Relaxed structures: Pna21 CdP2(100) on Cmc21 Bi2SiO5(110)

3 cells of CdP2(100) on 2 of Bi2SiO5(110), with [001] along [001]; the film is strained by +2.7% and −0.7% in the plane and −0.6% along its normal. The learned potential PET-MAD placed the film on the substrate, for up to three pairs of terminations. DFT then relaxed up to 6 Å on each side of the interface, with the rest of the substrate held and the rest of the film rigid, and the same atoms of each slab alone.

The interface (32 Bi, 24 Cd, 80 O, 48 P and 16 Si atoms), relaxed in r2SCAN+rVV10:
200
Lattice="5.3101 0 0 0 16.0916 0 0 0 53.76" pbc="T T F"
Bi 4.846 4.346 7.311
Bi 4.846 12.392 7.311
O 3.321 5.763 7.8
O 3.321 13.808 7.8
O 3.7 2.759 7.902
O 3.7 10.805 7.902
O 3.202 0.245 8.932
O 0.659 3.653 8.916
O 3.202 8.29 8.932
O 0.659 11.699 8.916
Bi 5.043 1.538 9.104
Si 3.053 6.719 9.078
Bi 5.043 9.583 9.104
Si 3.053 14.765 9.078
O 1.515 6.429 9.642
O 1.515 14.475 9.642
O 4.144 6.163 10.202
O 4.144 14.209 10.202
Bi 2.441 3.776 10.425
Bi 2.441 11.821 10.425
Si 0.353 6.205 10.817
Si 0.353 14.251 10.817
O 4.101 2.148 10.914
O 4.101 10.194 10.914
O 1.429 2.044 11.104
O 1.429 10.09 11.104
O 0.705 4.795 11.495
O 0.705 12.841 11.495
O 0.42 7.441 11.838
O 0.42 15.487 11.838
Bi 2.646 0.336 11.986
Bi 2.646 8.382 11.986
Bi 5.302 2.786 12.662
O 3.047 3.943 12.733
Bi 5.302 10.832 12.662
O 3.047 11.989 12.733
O 4.106 1.097 13.546
O 4.106 9.143 13.546
O 1.451 1.062 13.644
O 1.451 9.107 13.644
O 3.047 6.556 13.677
O 3.047 14.602 13.677
Si 2.939 4.976 13.961
Si 2.939 13.022 13.961
Bi 0.021 7.507 14.297
Bi 0.021 15.553 14.297
O 1.522 4.688 14.76
O 1.522 12.733 14.76
O 4.177 4.599 15.004
O 4.177 12.645 15.004
Bi 2.676 1.78 15.467
Bi 2.676 9.825 15.467
Si 0.284 4.311 15.803
Si 0.284 12.357 15.803
O 4.106 0.179 16.12
O 0.392 2.731 16.087
O 4.106 8.225 16.12
O 0.392 10.777 16.087
O 1.451 0.144 16.218
O 1.451 8.19 16.218
O 0.392 5.344 17.031
O 0.392 13.39 17.031
Bi 2.676 6.473 17.162
Bi 2.676 14.518 17.162
Bi 0.021 0.957 17.744
Bi 0.021 9.003 17.744
O 3.047 2.085 17.875
O 3.047 10.131 17.875
O 4.106 7.285 18.687
O 4.106 15.331 18.687
O 3.047 4.699 18.819
O 1.451 7.25 18.785
O 3.047 12.744 18.819
O 1.451 15.296 18.785
Si 2.939 3.119 19.103
Si 2.939 11.165 19.103
Bi 0.021 5.65 19.439
Bi 0.021 13.696 19.439
O 1.522 2.83 19.902
O 1.522 10.876 19.902
O 4.177 2.742 20.146
O 4.177 10.788 20.146
Bi 2.676 7.968 20.609
Bi 2.676 16.014 20.609
Si 0.284 2.453 20.945
Si 0.284 10.499 20.945
O 0.392 0.874 21.229
O 0.392 8.919 21.229
O 4.106 6.368 21.262
O 4.106 14.414 21.262
O 1.451 6.332 21.36
O 1.451 14.378 21.36
O 0.399 3.468 22.196
O 0.419 11.547 22.161
Bi 2.659 12.662 22.302
Bi 2.647 4.659 22.394
Bi 0.009 15.222 22.844
O 3.08 0.247 22.898
Bi 5.295 7.172 22.875
O 3.107 8.247 22.952
O 3.11 10.852 23.837
O 4.121 5.472 23.866
O 4.096 13.508 23.888
O 3.078 2.797 24.006
O 1.468 13.46 23.966
O 1.504 5.409 24.141
Si 2.942 1.202 24.171
Si 2.957 9.292 24.166
Bi 5.252 3.868 24.708
Bi 5.263 11.809 24.655
O 1.5 0.808 24.878
O 1.494 9.032 24.862
O 4.168 0.7 25.173
O 4.152 8.884 25.239
Bi 2.63 14.058 25.684
Si 0.282 0.695 26.013
Bi 2.547 6.147 25.984
Si 0.313 8.691 25.978
O 3.843 12.33 26.244
O 0.494 7.173 26.436
O 4.043 4.452 26.503
O 1.249 12.605 26.532
O 0.445 15.343 26.694
O 1.478 4.53 26.933
O 0.338 1.976 26.972
Bi 2.666 2.739 26.965
O 0.412 9.893 27.054
Bi 2.497 11.232 27.464
Cd 5.253 4.703 28.527
Cd 5.172 15.056 28.751
P 3.175 7.75 29.079
Cd 5.018 9.526 29.1
P 3.257 13.244 29.226
P 3.403 2.835 29.479
P 4.304 1.013 30.236
P 4.332 6.354 30.292
P 1.727 8.753 30.438
P 4.352 11.741 30.357
P 1.653 14.173 30.414
P 1.571 3.503 30.46
P 0.607 1.879 31.524
P 0.625 7.25 31.558
P 0.655 12.625 31.566
Cd 2.487 0.125 31.858
Cd 2.459 5.456 31.881
Cd 2.469 10.786 31.873
Cd 5.102 2.745 33.786
Cd 5.102 8.109 33.786
Cd 5.102 13.473 33.786
P 3.285 4.589 34.117
P 3.285 9.953 34.117
P 3.285 15.317 34.117
P 4.318 0.747 35.259
P 1.66 3.688 35.323
P 4.318 6.111 35.259
P 1.66 9.052 35.323
P 4.318 11.475 35.259
P 1.66 14.415 35.323
P 0.629 5.208 36.468
P 0.629 10.572 36.468
P 0.629 15.935 36.468
Cd 2.446 1.692 36.795
Cd 2.446 7.056 36.795
Cd 2.446 12.42 36.795
Cd 5.104 4.364 38.721
Cd 5.104 9.728 38.721
Cd 5.104 15.092 38.721
P 3.282 2.522 39.048
P 3.282 7.886 39.048
P 3.282 13.25 39.048
P 4.319 1 40.187
P 4.319 6.364 40.187
P 4.319 11.728 40.187
P 1.666 3.423 40.259
P 1.666 8.787 40.259
P 1.666 14.15 40.259
P 0.626 1.902 41.397
P 0.626 7.266 41.397
P 0.626 12.63 41.397
Cd 2.449 0.058 41.723
Cd 2.449 5.421 41.723
Cd 2.449 10.785 41.723
Cd 5.088 2.773 43.616
Cd 5.088 8.136 43.616
Cd 5.088 13.5 43.616
P 3.283 4.585 43.958
P 3.283 9.949 43.958
P 3.283 15.313 43.958
P 4.367 0.736 45.082
P 4.367 6.1 45.082
P 4.367 11.463 45.082
P 1.6 3.773 45.171
P 1.6 9.137 45.171
P 1.6 14.501 45.171
Cd 2.234 1.572 46.191
Cd 2.234 6.936 46.191
Cd 2.234 12.3 46.191
P 0.485 5.104 46.479
P 0.485 10.468 46.479
P 0.485 15.831 46.479

The strained slab of Pna21 CdP2(100) alone (24 Cd and 48 P atoms), relaxed in r2SCAN+rVV10:
72
Lattice="5.3101 0 0 0 16.0916 0 0 0 30.72" pbc="T T F"
P 3.183 2.357 6.612
P 3.183 7.721 6.612
P 3.182 13.085 6.612
Cd 4.919 4.201 6.893
Cd 4.919 9.565 6.893
Cd 4.919 14.929 6.893
P 4.302 1.035 7.932
P 4.302 6.399 7.932
P 4.302 11.762 7.932
P 1.754 3.37 8.003
P 1.754 8.735 8.003
P 1.754 14.098 8.003
P 0.662 1.874 9.146
P 0.662 7.238 9.146
P 0.662 12.601 9.146
Cd 2.472 0.05 9.48
Cd 2.472 5.414 9.48
Cd 2.471 10.778 9.48
Cd 5.138 2.712 11.387
Cd 5.138 8.076 11.387
Cd 5.138 13.44 11.387
P 3.32 4.556 11.718
P 3.32 9.92 11.718
P 3.32 15.284 11.718
P 4.353 0.714 12.86
P 1.695 3.655 12.924
P 4.353 6.078 12.86
P 1.695 9.018 12.924
P 4.353 11.442 12.86
P 1.695 14.382 12.924
P 0.664 5.174 14.069
P 0.664 10.538 14.069
P 0.664 15.902 14.069
Cd 2.481 1.659 14.396
Cd 2.481 7.023 14.396
Cd 2.481 12.387 14.396
Cd 5.139 4.331 16.322
Cd 5.139 9.695 16.322
Cd 5.139 15.059 16.322
P 3.317 2.489 16.649
P 3.317 7.853 16.649
P 3.317 13.217 16.649
P 4.354 0.967 17.788
P 4.354 6.331 17.788
P 4.354 11.695 17.788
P 1.701 3.39 17.86
P 1.701 8.754 17.86
P 1.701 14.117 17.86
P 0.661 1.869 18.998
P 0.661 7.233 18.998
P 0.661 12.597 18.998
Cd 2.484 0.024 19.324
Cd 2.484 5.388 19.324
Cd 2.484 10.752 19.324
Cd 5.123 2.74 21.217
Cd 5.123 8.103 21.217
Cd 5.123 13.467 21.217
P 3.318 4.552 21.559
P 3.318 9.916 21.559
P 3.318 15.28 21.559
P 4.402 0.703 22.683
P 4.402 6.066 22.683
P 4.402 11.43 22.683
P 1.635 3.74 22.772
P 1.635 9.104 22.772
P 1.635 14.467 22.772
Cd 2.269 1.539 23.792
Cd 2.269 6.903 23.792
Cd 2.269 12.266 23.792
P 0.52 5.07 24.08
P 0.52 10.434 24.08
P 0.52 15.798 24.08
